Relaxed surfaces of HfW2 (Fd-3m)

Miller indices refer to the conventional cell with roughly a = 7.6 Å. A slab's termination, or an adsorbate's site, needn't be the most stable one. Unless it was free, the lattice is the bulk crystal's, which may come from another functional.

A (221) slab (36 Hf and 72 W atoms), relaxed in r2SCAN:
108
Lattice="5.3646 0 0 0 32.1877 0 0 0 26.3801" pbc="T T F"
W 0.023 3.579 7.719
W 2.66 3.579 7.719
Hf 1.341 10.618 8.03
Hf 1.341 26.684 8.04
W 1.341 5.762 8.178
W 1.341 13.961 8.295
W 1.341 30.008 8.286
W 1.341 21.834 8.408
Hf 1.341 0.918 8.581
Hf 1.341 16.919 8.638
W 0.021 8.077 8.806
W 2.661 8.077 8.806
W 0.005 24.129 8.796
W 2.677 24.129 8.796
Hf 4.023 15.233 9.209
Hf 4.023 31.293 9.206
W 4.023 2.239 9.392
W 4.023 10.216 9.356
W 4.023 18.299 9.436
W 4.023 26.255 9.382
Hf 4.023 5.373 9.66
Hf 4.023 21.492 9.762
W 2.693 12.497 9.977
W 5.354 12.497 9.977
W 2.69 28.572 9.975
W 5.357 28.572 9.975
Hf 1.341 3.594 10.372
Hf 1.341 19.651 10.389
W 1.341 6.702 10.648
W 1.341 14.747 10.692
W 1.341 22.783 10.683
W 1.341 30.846 10.657
Hf 1.341 9.825 10.991
Hf 1.341 25.914 10.991
W 2.683 0.912 11.312
W 5.364 0.912 11.312
W 2.685 16.999 11.314
W 5.362 16.999 11.314
Hf 4.023 8.056 11.596
Hf 4.023 24.142 11.617
W 4.023 11.186 11.895
W 4.023 19.24 11.936
W 4.023 27.268 11.892
W 4.023 3.14 11.965
Hf 4.023 14.297 12.245
Hf 4.023 30.387 12.236
W 2.685 5.371 12.557
W 5.362 5.371 12.557
W 0 21.46 12.59
W 2.683 21.46 12.59
Hf 1.341 28.602 12.836
Hf 1.341 12.509 12.853
W 1.341 7.601 13.172
W 1.341 15.647 13.19
W 1.341 23.692 13.208
W 1.341 31.741 13.19
Hf 1.341 2.692 13.544
Hf 1.341 18.785 13.527
W 0 9.834 13.79
W 2.683 9.834 13.79
W 2.685 25.922 13.823
W 5.362 25.922 13.823
Hf 4.023 0.907 14.144
Hf 4.023 16.997 14.135
W 4.023 12.053 14.444
W 4.023 28.154 14.415
W 4.023 4.026 14.488
W 4.023 20.108 14.485
Hf 4.023 7.152 14.763
Hf 4.023 23.237 14.784
W 2.685 14.294 15.066
W 5.362 14.294 15.066
W 2.683 30.382 15.068
W 5.364 30.382 15.068
Hf 1.341 5.38 15.389
Hf 1.341 21.468 15.389
W 1.341 0.448 15.723
W 1.341 8.51 15.697
W 1.341 16.546 15.688
W 1.341 24.592 15.733
Hf 1.341 11.642 15.991
Hf 1.341 27.7 16.008
W 2.69 2.722 16.405
W 5.357 2.722 16.405
W 2.693 18.796 16.403
W 5.354 18.796 16.403
Hf 4.023 9.802 16.618
Hf 4.023 25.92 16.72
W 4.023 12.995 16.944
W 4.023 5.039 16.998
W 4.023 21.077 17.024
W 4.023 29.055 16.988
Hf 4.023 0.001 17.174
Hf 4.023 16.061 17.171
W 0.005 7.165 17.584
W 2.677 7.165 17.584
W 0.021 23.216 17.574
W 2.661 23.216 17.574
Hf 1.341 14.375 17.742
Hf 1.341 30.376 17.799
W 1.341 9.46 17.972
W 1.341 1.285 18.094
W 1.341 17.333 18.085
W 1.341 25.531 18.202
Hf 1.341 4.61 18.34
Hf 1.341 20.675 18.351
W 0.023 27.714 18.661
W 2.66 27.714 18.661
